Relaxed surfaces of Cs2O4SrBa2 (P3m1)

Miller indices refer to the conventional cell with roughly a = 3.9 Å, c = 16.2 Å. A slab's termination, or an adsorbate's site, needn't be the most stable one. Unless it was free, the lattice is the bulk crystal's, which may come from another functional.

A (0001) slab (2 Ba, 2 Cs, 4 O and 1 Sr atoms), relaxed in r2SCAN+rVV10 with the first 3 atoms held:
9
Lattice="3.8585 0 0 -1.9293 3.3416 0 0 0 28.8985" pbc="T T F"
O 0 0 12.655
Ba 0 2.228 14.259
O 1.929 1.114 15.869
Cs 0 0 8.184
O 0 2.228 9.829
Sr 1.929 1.114 11.232
Ba 0 0 17.481
O 0 2.228 19.068
Cs 1.929 1.114 20.718

A (0001) slab (4 Ba, 4 Cs, 8 O and 2 Sr atoms), relaxed in r2SCAN+rVV10 with the first 10 atoms held:
18
Lattice="3.8585 0 0 -1.9293 3.3416 0 0 0 45.1189" pbc="T T F"
Ba 0 2.228 14.259
O 1.929 1.114 15.869
Ba 0 0 17.477
O 0 2.228 19.065
Cs 1.929 1.114 20.709
Cs 0 0 24.41
O 0 2.228 26.053
Sr 1.929 1.114 27.452
O 0 0 28.876
Ba 0 2.228 30.479
Cs 0 0 8.184
O 0 2.228 9.829
Sr 1.929 1.114 11.232
O 0 0 12.655
O 1.929 1.114 32.089
Ba 0 0 33.701
O 0 2.228 35.289
Cs 1.929 1.114 36.938
